Relaxed crystal structures

FeBe4Al (F-43m), no spin, relaxed in r2SCAN:
{"group": "F-43m", "cell": {"a": 5.961}, "sites": [["Fe", "4a", 0, 0, 0], ["Be", "16e", 0.627, 0.627, 0.627], ["Al", "4c", 0.25, 0.25, 0.25]]}

NiBe5 (F-43m), relaxed in r2SCAN:
{"group": "F-43m", "cell": {"a": 5.781}, "sites": [["Ni", "4a", 0, 0, 0], ["Be", "16e", 0.6253, 0.6253, 0.6253], ["Be", "4c", 0.25, 0.25, 0.25]]}

CrFeBe4 (F-43m), relaxed in r2SCAN:
{"group": "F-43m", "cell": {"a": 5.996}, "sites": [["Fe", "4a", 0, 0, 0], ["Be", "16e", 0.6247, 0.6247, 0.6247], ["Cr", "4c", 0.25, 0.25, 0.25]]}

CrFeBe4 (F-43m), no spin, relaxed in r2SCAN:
{"group": "F-43m", "cell": {"a": 5.855}, "sites": [["Fe", "4a", 0, 0, 0], ["Be", "16e", 0.6243, 0.6243, 0.6243], ["Cr", "4c", 0.25, 0.25, 0.25]]}

VMnBe4 (F-43m), relaxed in r2SCAN:
{"group": "F-43m", "cell": {"a": 6.093}, "sites": [["Mn", "4a", 0, 0, 0], ["Be", "16e", 0.6256, 0.6256, 0.6256], ["V", "4c", 0.25, 0.25, 0.25]]}

VMnBe4 (F-43m), no spin, relaxed in r2SCAN:
{"group": "F-43m", "cell": {"a": 5.958}, "sites": [["Mn", "4a", 0, 0, 0], ["Be", "16e", 0.6255, 0.6255, 0.6255], ["V", "4c", 0.25, 0.25, 0.25]]}

CoBe4B (F-43m), relaxed in r2SCAN:
{"group": "F-43m", "cell": {"a": 5.608}, "sites": [["Co", "4a", 0, 0, 0], ["Be", "16e", 0.6251, 0.6251, 0.6251], ["B", "4c", 0.25, 0.25, 0.25]]}

CoBe4Si (F-43m), relaxed in r2SCAN:
{"group": "F-43m", "cell": {"a": 5.853}, "sites": [["Co", "4a", 0, 0, 0], ["Be", "16e", 0.6261, 0.6261, 0.6261], ["Si", "4c", 0.25, 0.25, 0.25]]}

MnBe4Si (F-43m), relaxed in r2SCAN:
{"group": "F-43m", "cell": {"a": 5.908}, "sites": [["Mn", "4a", 0, 0, 0], ["Be", "16e", 0.6265, 0.6265, 0.6265], ["Si", "4c", 0.25, 0.25, 0.25]]}
